Relaxed point defects in BaRh2Se4 (P21/m)

Each is one defect in a periodic cell, named by the atoms that it adds and removes. Nearby atoms may have rearranged, and its site needn't be the most stable one. Unless it was free, the lattice is the bulk crystal's, which may come from another functional.

Ba in place of one Se atom (Ba9Rh16Se31, charge +3, atomic moments summing to 0.7 μB), relaxed in r2SCAN:
56
Lattice="-4.3777 7.552 -7.1897 -4.3777 -7.552 -7.1897 -13.1325 0 0.0082" pbc="T T T"
Se -12.056 -1.936 -12.06
Se -15.364 -0.045 -12.099
Se -8.582 0.009 -12.104
Se -11.931 1.857 -12.113
Se -18.595 -1.872 -11.996
Rh -13.099 -0.01 -10.854
Rh -16.386 -1.89 -10.781
Rh -9.807 -1.9 -10.837
Rh -16.386 1.871 -10.829
Rh -9.732 1.865 -10.842
Rh -19.637 -3.769 -10.69
Rh -13.08 -3.787 -10.728
Rh -19.598 0.004 -10.673
Rh -19.604 3.734 -10.681
Se -14.141 1.865 -9.658
Se -7.689 -1.872 -9.566
Se -14.232 -1.845 -9.558
Se -17.411 0.05 -9.565
Se -10.891 0.011 -9.649
Se -17.422 3.671 -9.556
Se -10.887 3.703 -9.641
Se -10.885 -3.739 -9.544
Se -7.565 1.872 -9.517
Se -17.408 -3.702 -9.438
Ba -5.43 -5.656 -7.316
Ba -12.089 5.477 -7.257
Ba -12.123 -1.734 -7.247
Ba -5.55 -1.635 -7.223
Ba -5.54 5.391 -7.228
Ba -9.789 -5.685 -7.122
Ba -9.628 1.841 -7.085
Ba -16.052 1.855 -7.073
Ba -14.628 -5.763 -6.205
Se -10.976 -3.755 -4.9
Se -4.204 -3.821 -4.909
Se -7.679 -1.891 -4.864
Se -14.22 -1.939 -4.791
Se -4.29 0.009 -4.772
Se -7.549 1.861 -4.754
Se -4.29 3.727 -4.787
Se -10.909 0.016 -4.714
Se -14.054 1.862 -4.673
Se -10.904 3.71 -4.729
Rh -8.721 -3.817 -3.661
Rh -12.015 -1.932 -3.568
Rh -5.43 -1.922 -3.636
Rh -8.702 -0.038 -3.534
Rh -2.13 -0.046 -3.492
Rh -5.405 1.871 -3.529
Rh -11.946 1.867 -3.402
Se -9.852 -1.981 -2.352
Se -3.313 -1.954 -2.369
Se -6.506 -0.075 -2.352
Se -3.237 1.88 -2.314
Se -13.036 -0.108 -2.237
Se -9.706 1.868 -2.197

Ba in place of one Se atom (Ba9Rh16Se31, charge +1, atomic moments summing to 0.8 μB), loosely relaxed in r2SCAN:
56
Lattice="-4.3777 7.552 -7.1897 -4.3777 -7.552 -7.1897 -13.1325 0 0.0082" pbc="T T T"
Se -12.08 -1.932 -12.067
Se -15.35 -0.033 -12.091
Se -8.632 -0.023 -12.082
Se -11.945 1.883 -12.089
Se -18.621 -1.895 -11.98
Rh -16.4 -1.871 -10.775
Rh -9.848 -1.909 -10.813
Rh -13.105 -0.002 -10.842
Rh -16.346 1.909 -10.811
Rh -9.728 1.893 -10.84
Rh -13.107 -3.78 -10.712
Rh -6.519 -3.771 -10.675
Rh -6.492 -0.049 -10.659
Rh -19.603 3.818 -10.676
Se -10.892 0.031 -9.633
Se -17.43 0.098 -9.592
Se -14.07 1.891 -9.581
Se -17.427 3.688 -9.583
Se -10.879 3.739 -9.626
Se -10.929 -3.742 -9.517
Se -14.245 -1.829 -9.541
Se -7.521 1.895 -9.545
Se -17.421 -3.682 -9.425
Se -7.794 -1.973 -9.428
Ba -5.422 -5.644 -7.286
Ba -5.583 -1.593 -7.257
Ba -5.58 5.401 -7.255
Ba -12.124 -1.704 -7.23
Ba -12.099 5.492 -7.233
Ba -9.802 -5.669 -7.098
Ba -16.056 1.875 -7.103
Ba -9.614 1.866 -7.131
Ba -14.67 -5.774 -6.002
Se -4.238 -3.758 -4.91
Se -10.943 -3.717 -4.89
Se -7.695 -1.842 -4.873
Se -14.229 -1.873 -4.781
Se -4.298 0.039 -4.772
Se -7.582 1.885 -4.753
Se -4.307 3.74 -4.777
Se -10.913 0.06 -4.72
Se -14.066 1.893 -4.683
Se -10.918 3.723 -4.738
Rh -8.714 -3.768 -3.645
Rh -12.013 -1.9 -3.569
Rh -5.454 -1.886 -3.632
Rh -8.718 0.003 -3.513
Rh -2.129 -0.002 -3.483
Rh -5.438 1.891 -3.529
Rh -11.959 1.896 -3.396
Se -9.855 -1.942 -2.334
Se -3.388 -1.835 -2.269
Se -6.529 -0.045 -2.328
Se -3.273 1.893 -2.29
Se -13.038 -0.082 -2.23
Se -9.737 1.893 -2.141

Ba in place of one Se atom (Ba9Rh16Se31, charge -1, atomic moments summing to 0.8 μB), loosely relaxed in r2SCAN:
56
Lattice="-4.3777 7.552 -7.1897 -4.3777 -7.552 -7.1897 -13.1325 0 0.0082" pbc="T T T"
Ba -8.644 -0.033 -12.939
Se -12.179 -1.857 -12.042
Se -11.895 1.886 -11.975
Se -18.672 -1.816 -11.896
Se -15.337 -0.005 -11.908
Se -18.561 1.824 -11.945
Rh -9.95 -1.893 -10.991
Rh -6.602 -3.76 -10.768
Rh -13.162 -3.812 -10.728
Rh -16.457 -1.887 -10.666
Rh -13.111 0.031 -10.741
Rh -16.375 1.898 -10.679
Rh -6.53 0.028 -10.61
Rh -9.796 1.971 -10.645
Se -10.834 -0.009 -9.659
Se -7.895 -1.823 -9.647
Se -17.578 -3.823 -9.454
Se -14.208 -1.88 -9.458
Se -14.088 1.938 -9.467
Se -7.631 1.918 -9.459
Se -17.495 3.819 -9.499
Se -10.997 3.958 -9.448
Se -11.093 -4.12 -9.301
Se -17.284 0.017 -9.284
Ba -5.812 -1.8 -7.369
Ba -11.83 -1.893 -7.319
Ba -15.252 -3.943 -7.223
Ba -10 1.895 -7.169
Ba -12.286 5.834 -7.164
Ba -9.62 -5.833 -7.081
Ba -16.1 1.911 -7.06
Ba -6.602 3.999 -7.149
Se -4.383 0.003 -4.957
Se -4.356 -3.819 -4.898
Se -14.213 -1.879 -4.912
Se -7.747 -1.902 -4.896
Se -7.687 1.869 -4.884
Se -4.379 3.81 -4.87
Se -10.935 -3.824 -4.837
Se -10.979 0.004 -4.785
Se -14.092 1.929 -4.789
Se -10.979 3.817 -4.773
Rh -5.491 -1.88 -3.673
Rh -15.305 0.026 -3.65
Rh -15.3 -3.755 -3.583
Rh -8.736 -3.761 -3.586
Rh -12.066 -1.889 -3.602
Rh -8.768 -0.042 -3.6
Rh -5.451 1.865 -3.637
Rh -12.012 1.867 -3.487
Se -9.928 -1.901 -2.364
Se -3.316 -1.818 -2.415
Se -6.537 -0.037 -2.422
Se -3.263 1.861 -2.406
Se -13.175 -0.037 -2.29
Se -9.813 1.766 -2.287

Rh in place of one Se atom (Ba8Rh17Se31, charge +1, atomic moments summing to 2 μB), relaxed in r2SCAN:
56
Lattice="-4.3777 7.552 -7.1897 -4.3777 -7.552 -7.1897 -13.1325 0 0.0082" pbc="T T T"
Se -18.671 -1.895 -12.056
Se -12.109 -1.882 -12.058
Se -15.353 0.001 -12.036
Se -8.743 0.007 -12.036
Se -11.958 1.891 -12.029
Rh -18.583 1.889 -11.827
Rh -6.572 -3.768 -10.765
Rh -16.459 -1.899 -10.812
Rh -9.892 -1.883 -10.814
Rh -19.68 0.001 -10.791
Rh -13.144 0.01 -10.794
Rh -9.806 1.891 -10.773
Rh -16.375 1.893 -10.73
Se -10.945 -3.776 -9.561
Se -14.309 -1.886 -9.564
Se -17.503 0.002 -9.554
Se -10.951 0.011 -9.574
Se -10.953 3.76 -9.564
Se -17.503 -3.783 -9.535
Se -7.769 -1.889 -9.517
Se -14.135 1.891 -9.505
Se -7.586 1.89 -9.536
Se -17.503 3.768 -9.542
Ba -12.193 -1.858 -7.274
Ba -12.195 5.663 -7.274
Ba -5.624 5.685 -7.25
Ba -16.268 -5.691 -7.181
Ba -5.619 -1.885 -7.249
Ba -9.69 -5.676 -7.132
Ba -16.258 1.871 -7.093
Ba -9.696 1.875 -7.119
Se -10.974 -3.773 -4.854
Se -4.355 -3.783 -4.853
Se -14.291 -1.891 -4.868
Se -7.734 -1.9 -4.87
Se -10.951 -0.003 -4.831
Se -4.378 -0.01 -4.823
Se -14.154 1.887 -4.799
Se -7.566 1.889 -4.845
Se -10.948 3.782 -4.839
Se -4.372 3.788 -4.83
Rh -15.3 -3.777 -3.596
Rh -8.765 -3.784 -3.603
Rh -12.083 -1.89 -3.622
Rh -5.512 -1.905 -3.626
Rh -8.75 0.001 -3.612
Rh -2.198 -0.013 -3.578
Rh -11.993 1.892 -3.566
Rh -5.424 1.893 -3.571
Rh -8.752 3.778 -3.61
Se -9.933 -1.885 -2.373
Se -13.125 -0.002 -2.359
Se -6.566 -0.003 -2.377
Se -3.394 -1.886 -2.33
Se -9.761 1.892 -2.336
Se -3.209 1.887 -2.332

Rh in place of one Se atom (Ba8Rh17Se31, charge +3, atomic moments summing to 1.7 μB), loosely relaxed in r2SCAN:
56
Lattice="-4.3777 7.552 -7.1897 -4.3777 -7.552 -7.1897 -13.1325 0 0.0082" pbc="T T T"
Se -18.568 -1.99 -12.274
Se -12.184 -1.897 -12.026
Rh -7.754 -1.622 -12.01
Se -15.341 0.013 -12.01
Se -11.898 1.809 -12.049
Se -18.489 1.935 -11.964
Rh -10.062 -1.889 -10.783
Rh -16.49 -1.847 -10.771
Rh -13.154 0.001 -10.782
Rh -9.758 1.818 -10.782
Rh -6.568 3.792 -10.761
Rh -13.184 -3.776 -10.734
Rh -19.589 0.159 -10.678
Rh -16.333 1.931 -10.736
Se -10.889 3.7 -9.673
Se -17.57 -3.782 -9.551
Se -7.8 -1.799 -9.599
Se -10.954 0.002 -9.572
Se -11.014 -3.799 -9.51
Se -14.359 -1.87 -9.541
Se -17.424 0.054 -9.515
Se -14.1 1.922 -9.53
Se -7.583 1.903 -9.537
Se -17.503 3.798 -9.515
Ba -12.014 5.623 -7.362
Ba -5.767 5.737 -7.322
Ba -5.602 -1.852 -7.241
Ba -12.251 -1.84 -7.214
Ba -9.689 -5.65 -7.086
Ba -9.687 1.844 -7.084
Ba -16.187 1.934 -7.134
Ba -16.293 -5.857 -7.038
Se -4.548 3.789 -4.995
Se -4.35 -3.813 -4.867
Se -7.747 -1.864 -4.91
Se -10.933 -3.737 -4.828
Se -14.304 -1.867 -4.811
Se -10.953 0.01 -4.784
Se -4.383 0.046 -4.819
Se -14.148 1.851 -4.773
Se -7.603 1.911 -4.784
Se -10.975 3.786 -4.804
Rh -5.53 -1.901 -3.667
Rh -15.331 3.742 -3.656
Rh -8.704 -3.778 -3.638
Rh -12.072 -1.885 -3.592
Rh -8.755 0.003 -3.573
Rh -2.208 0.01 -3.56
Rh -12.01 1.898 -3.532
Rh -5.46 1.915 -3.514
Se -9.89 -1.918 -2.369
Se -3.431 -1.891 -2.383
Se -6.541 0.003 -2.417
Se -13.134 0.001 -2.336
Se -9.805 1.88 -2.273
Se -3.214 1.928 -2.316

Rh in place of one Se atom (Ba8Rh17Se31, charge +5), loosely relaxed in r2SCAN:
56
Lattice="-4.3777 7.552 -7.1897 -4.3777 -7.552 -7.1897 -13.1325 0 0.0082" pbc="T T T"
Se -18.699 -1.921 -12.027
Se -12.144 -1.898 -12.036
Se -15.323 0.007 -12.008
Se -8.782 -0.015 -11.994
Se -18.61 1.909 -11.909
Se -11.954 1.887 -11.94
Rh -13.163 -3.764 -10.757
Rh -16.509 -1.872 -10.841
Rh -9.935 -1.914 -10.81
Rh -6.659 -0.111 -10.833
Rh -13.137 0.011 -10.776
Rh -9.822 1.86 -10.764
Rh -16.259 1.886 -10.678
Rh -13.126 3.748 -10.732
Se -7.806 -1.882 -9.573
Rh -18.823 2.142 -9.622
Se -10.955 -3.799 -9.545
Se -17.538 -3.742 -9.524
Se -14.357 -1.845 -9.544
Se -10.922 0.001 -9.543
Se -14.1 1.859 -9.478
Se -10.929 3.727 -9.492
Se -17.555 0.055 -9.398
Se -17.119 3.785 -9.263
Ba -12.186 -1.928 -7.287
Ba -12.2 5.67 -7.26
Ba -16.33 -5.684 -7.168
Ba -5.737 -1.871 -7.223
Ba -5.663 5.683 -7.22
Ba -9.659 -5.695 -7.147
Ba -9.629 1.852 -7.096
Ba -16.125 1.752 -6.944
Se -14.313 -1.81 -4.853
Se -10.913 -3.796 -4.8
Se -4.552 -3.799 -4.845
Se -7.791 -1.897 -4.808
Se -10.98 -0.004 -4.785
Se -4.434 -0.034 -4.788
Se -7.596 1.887 -4.756
Se -10.961 3.797 -4.753
Se -4.407 3.76 -4.831
Se -14.1 1.902 -4.731
Rh -2.401 -3.596 -3.898
Rh -12.098 -1.926 -3.602
Rh -5.576 -1.92 -3.596
Rh -15.318 0.01 -3.591
Rh -8.789 0.002 -3.563
Rh -15.326 3.78 -3.601
Rh -11.986 1.907 -3.514
Rh -5.437 1.882 -3.543
Se -9.958 -1.901 -2.356
Se -3.383 -1.923 -2.433
Se -13.14 -0.015 -2.349
Se -6.588 -0.004 -2.349
Se -9.771 1.898 -2.279
Se -3.209 1.898 -2.334

Rh in place of one Se atom (Ba8Rh17Se31, charge -1), loosely relaxed in r2SCAN:
56
Lattice="-4.3777 7.552 -7.1897 -4.3777 -7.552 -7.1897 -13.1325 0 0.0082" pbc="T T T"
Se -18.666 -1.919 -12.053
Se -12.103 -1.923 -12.056
Se -15.317 -0.027 -12.001
Rh -8.72 -0.017 -11.97
Se -18.51 1.846 -12.021
Se -11.932 1.854 -12.036
Rh -16.447 -1.92 -10.795
Rh -9.879 -1.915 -10.803
Rh -19.676 -0.031 -10.77
Rh -13.116 -0.029 -10.782
Rh -9.792 1.867 -10.761
Rh -19.685 3.744 -10.792
Rh -13.116 3.75 -10.79
Rh -16.363 1.874 -10.747
Se -7.74 -1.883 -9.592
Se -10.888 -0.019 -9.594
Se -7.592 1.831 -9.564
Se -10.953 -3.856 -9.49
Se -17.497 -3.825 -9.538
Se -14.29 -1.913 -9.539
Se -17.429 -0.021 -9.489
Se -14.133 1.871 -9.51
Se -17.51 3.764 -9.537
Se -10.964 3.783 -9.5
Ba -12.155 -1.891 -7.282
Ba -5.619 -1.899 -7.283
Ba -12.2 5.682 -7.25
Ba -9.673 1.878 -7.151
Ba -5.566 5.765 -7.189
Ba -16.307 -5.777 -7.074
Ba -9.681 -5.727 -7.115
Ba -16.254 1.875 -7.116
Se -10.935 -3.8 -4.851
Se -14.283 -1.922 -4.885
Se -7.71 -1.913 -4.867
Se -4.372 -3.793 -4.847
Se -10.922 -0.025 -4.849
Se -4.371 -0.032 -4.845
Se -14.134 1.862 -4.844
Se -7.574 1.864 -4.823
Se -10.926 3.768 -4.844
Se -4.371 3.766 -4.841
Rh -12.069 -1.919 -3.639
Rh -5.499 -1.921 -3.609
Rh -15.308 -0.032 -3.605
Rh -8.744 -0.024 -3.592
Rh -11.981 1.865 -3.584
Rh -5.417 1.869 -3.57
Rh -15.309 3.747 -3.593
Rh -8.748 3.746 -3.576
Se -9.929 -1.916 -2.363
Se -3.327 -1.922 -2.355
Se -13.114 -0.023 -2.394
Se -6.548 -0.021 -2.358
Se -9.791 1.856 -2.314
Se -3.199 1.857 -2.329

Rh in place of one Se atom (Ba8Rh17Se31, charge -3), loosely relaxed in r2SCAN:
56
Lattice="-4.3777 7.552 -7.1897 -4.3777 -7.552 -7.1897 -13.1325 0 0.0082" pbc="T T T"
Se -19.152 -1.855 -12.329
Se -12.082 -1.93 -12.049
Rh -8.646 -0.057 -11.993
Se -15.3 -0.036 -12.001
Se -18.529 1.817 -12.008
Se -11.906 1.841 -12.031
Rh -16.43 -1.902 -10.772
Rh -9.888 -1.938 -10.775
Rh -13.1 -0.041 -10.769
Rh -9.767 1.844 -10.765
Rh -13.107 3.744 -10.8
Rh -19.669 3.751 -10.789
Rh -6.529 -0.035 -10.712
Rh -16.348 1.875 -10.748
Se -17.552 -3.789 -9.583
Se -10.856 -0.011 -9.576
Se -10.948 -3.886 -9.467
Se -14.196 -1.922 -9.464
Se -7.753 -1.913 -9.549
Se -17.433 -0.028 -9.481
Se -14.121 1.874 -9.499
Se -7.583 1.855 -9.527
Se -17.495 3.77 -9.543
Se -10.977 3.828 -9.455
Ba -12.046 -1.882 -7.281
Ba -5.593 -1.902 -7.291
Ba -9.658 -5.766 -7.105
Ba -16.324 -5.727 -7.099
Ba -16.283 1.88 -7.123
Ba -9.689 1.918 -7.142
Ba -12.332 5.674 -7.133
Ba -5.462 5.8 -7.146
Se -10.916 -3.807 -4.887
Se -14.265 -1.929 -4.926
Se -7.694 -1.922 -4.879
Se -10.907 -0.019 -4.865
Se -4.369 -0.04 -4.854
Se -14.137 1.883 -4.897
Se -4.364 -3.786 -4.843
Se -7.577 1.851 -4.82
Se -4.421 3.738 -4.836
Se -10.917 3.802 -4.839
Rh -12.058 -1.922 -3.657
Rh -5.48 -1.916 -3.597
Rh -15.292 -0.031 -3.639
Rh -8.732 -0.035 -3.592
Rh -11.988 1.889 -3.602
Rh -8.739 3.742 -3.57
Rh -2.227 3.749 -3.649
Rh -5.427 1.839 -3.542
Se -9.919 -1.927 -2.387
Se -13.105 -0.005 -2.417
Se -3.273 -1.901 -2.342
Se -6.562 -0.072 -2.297
Se -9.798 1.85 -2.318
Se -3.167 1.844 -2.323

Rh in place of one Se atom (Ba8Rh17Se31, charge +2, atomic moments summing to 2.6 μB), loosely relaxed in r2SCAN:
56
Lattice="-4.3777 7.552 -7.1897 -4.3777 -7.552 -7.1897 -13.1325 0 0.0082" pbc="T T T"
Se -18.593 -1.914 -12.22
Se -11.894 1.822 -12.063
Se -12.173 -1.908 -12.042
Rh -7.836 -1.512 -12.041
Se -15.339 0.004 -12.009
Se -18.493 1.954 -11.977
Rh -16.461 -1.87 -10.767
Rh -10.052 -1.894 -10.78
Rh -13.142 -0.003 -10.79
Rh -9.742 1.826 -10.781
Rh -13.171 -3.776 -10.727
Rh -19.605 0.161 -10.73
Rh -16.346 1.921 -10.741
Se -7.793 -1.801 -9.588
Se -10.936 0.011 -9.593
Se -10.894 3.7 -9.648
Se -17.556 -3.786 -9.544
Se -11.008 -3.823 -9.477
Se -14.339 -1.864 -9.537
Se -17.428 0.033 -9.503
Se -14.106 1.906 -9.533
Se -7.581 1.902 -9.543
Se -17.497 3.793 -9.514
Ba -5.611 -1.864 -7.251
Ba -12.052 5.622 -7.344
Ba -5.763 5.715 -7.32
Ba -12.229 -1.847 -7.225
Ba -9.688 -5.678 -7.086
Ba -9.681 1.844 -7.099
Ba -16.196 1.895 -7.139
Ba -16.308 -5.844 -7.029
Se -4.489 3.765 -4.961
Se -4.344 -3.795 -4.867
Se -7.745 -1.869 -4.896
Se -10.932 -3.75 -4.83
Se -14.3 -1.862 -4.825
Se -10.953 0.005 -4.792
Se -4.389 0.033 -4.825
Se -14.153 1.881 -4.788
Se -7.612 1.902 -4.779
Se -10.96 3.779 -4.809
Rh -5.532 -1.903 -3.652
Rh -8.709 -3.789 -3.632
Rh -2.184 -3.747 -3.572
Rh -12.074 -1.89 -3.599
Rh -8.763 -0.003 -3.568
Rh -2.206 0.02 -3.574
Rh -15.331 3.77 -3.642
Rh -12.012 1.895 -3.541
Rh -5.464 1.898 -3.523
Se -9.899 -1.924 -2.363
Se -3.421 -1.879 -2.377
Se -6.549 -0.003 -2.398
Se -13.139 0.001 -2.343
Se -9.816 1.881 -2.272
Se -3.22 1.933 -2.326

Rh in place of one Se atom (Ba8Rh17Se31, charge +4, atomic moments summing to 0.8 μB), loosely relaxed in r2SCAN:
56
Lattice="-4.3777 7.552 -7.1897 -4.3777 -7.552 -7.1897 -13.1325 0 0.0082" pbc="T T T"
Se -18.705 -1.963 -12.047
Se -12.142 -1.895 -12.041
Se -15.323 0.005 -12.008
Se -8.768 -0.014 -11.992
Se -18.61 1.895 -11.892
Se -11.963 1.883 -11.944
Rh -6.629 -0.129 -10.857
Rh -13.165 -3.763 -10.768
Rh -16.518 -1.882 -10.846
Rh -9.927 -1.91 -10.814
Rh -13.135 0.007 -10.769
Rh -9.817 1.867 -10.782
Rh -16.283 1.881 -10.692
Rh -13.13 3.748 -10.742
Se -7.789 -1.896 -9.578
Rh -18.85 2.148 -9.58
Se -10.958 -3.792 -9.545
Se -17.542 -3.749 -9.52
Se -14.363 -1.852 -9.546
Se -10.91 0.006 -9.543
Se -14.12 1.862 -9.481
Se -10.932 3.728 -9.493
Se -17.548 0.071 -9.399
Se -17.135 3.808 -9.235
Ba -12.192 -1.907 -7.289
Ba -12.2 5.669 -7.265
Ba -16.306 -5.678 -7.157
Ba -5.725 -1.855 -7.231
Ba -5.662 5.676 -7.218
Ba -9.677 -5.68 -7.138
Ba -9.606 1.859 -7.121
Ba -16.14 1.777 -6.953
Se -4.549 -3.793 -4.864
Se -10.931 -3.785 -4.795
Se -7.784 -1.9 -4.818
Se -14.299 -1.828 -4.839
Se -10.974 0.01 -4.799
Se -4.425 -0.032 -4.785
Se -7.593 1.891 -4.776
Se -10.965 3.791 -4.761
Se -4.408 3.757 -4.826
Se -14.103 1.879 -4.737
Rh -2.41 -3.607 -3.871
Rh -12.088 -1.903 -3.596
Rh -5.571 -1.917 -3.595
Rh -8.779 0.003 -3.572
Rh -2.186 -0.005 -3.578
Rh -2.204 3.754 -3.599
Rh -11.987 1.904 -3.511
Rh -5.444 1.882 -3.542
Se -9.944 -1.882 -2.359
Se -3.39 -1.928 -2.416
Se -13.138 -0.009 -2.333
Se -6.587 -0.002 -2.347
Se -9.765 1.898 -2.281
Se -3.221 1.883 -2.318

Rh in place of one Ba atom (Ba7Rh17Se32, charge +1), loosely relaxed in r2SCAN:
56
Lattice="-4.3777 7.552 -7.1897 -4.3777 -7.552 -7.1897 -13.1325 0 0.0082" pbc="T T T"
Rh -7.646 1.895 -12.49
Se -18.697 -1.875 -12.059
Se -12.085 -1.877 -12.054
Se -18.502 1.893 -12.077
Se -15.302 0.011 -12.038
Se -11.896 1.881 -11.995
Se -8.774 -0.057 -11.944
Rh -16.474 -1.903 -10.836
Rh -9.926 -1.932 -10.755
Rh -19.691 0.039 -10.776
Rh -13.123 0.006 -10.773
Rh -16.334 1.895 -10.763
Rh -6.569 3.737 -10.774
Rh -9.756 1.883 -10.694
Se -17.481 -3.839 -9.613
Se -14.327 -1.881 -9.579
Se -17.48 -0.014 -9.551
Se -10.973 -3.822 -9.544
Se -7.716 -1.913 -9.528
Se -10.968 -0.007 -9.504
Se -14.17 1.893 -9.525
Se -17.482 3.793 -9.54
Se -10.975 3.784 -9.504
Se -7.543 1.884 -9.404
Ba -5.515 -2.029 -7.308
Ba -12.256 -1.948 -7.261
Ba -12.271 5.754 -7.266
Ba -5.53 5.837 -7.302
Ba -9.589 -5.69 -7.127
Ba -16.339 1.882 -7.101
Ba -9.747 1.885 -7.065
Se -10.924 -3.79 -4.867
Se -14.327 -1.918 -4.881
Se -7.705 -1.905 -4.879
Se -10.953 -0.042 -4.882
Se -14.167 1.89 -4.891
Se -10.94 3.827 -4.877
Se -4.414 3.805 -4.851
Se -4.423 -0.017 -4.849
Se -7.6 1.898 -4.839
Se -4.393 -3.712 -4.748
Rh -12.1 -1.887 -3.663
Rh -11.986 1.89 -3.672
Rh -8.745 -3.782 -3.599
Rh -5.555 -1.85 -3.577
Rh -15.316 -0.007 -3.629
Rh -8.778 0.023 -3.624
Rh -5.449 1.897 -3.582
Rh -15.31 3.779 -3.621
Rh -8.775 3.755 -3.601
Se -9.949 -1.889 -2.414
Se -13.108 0.047 -2.444
Se -6.596 0.041 -2.377
Se -3.195 1.889 -2.382
Se -3.346 -1.854 -2.338
Se -9.859 1.88 -2.346
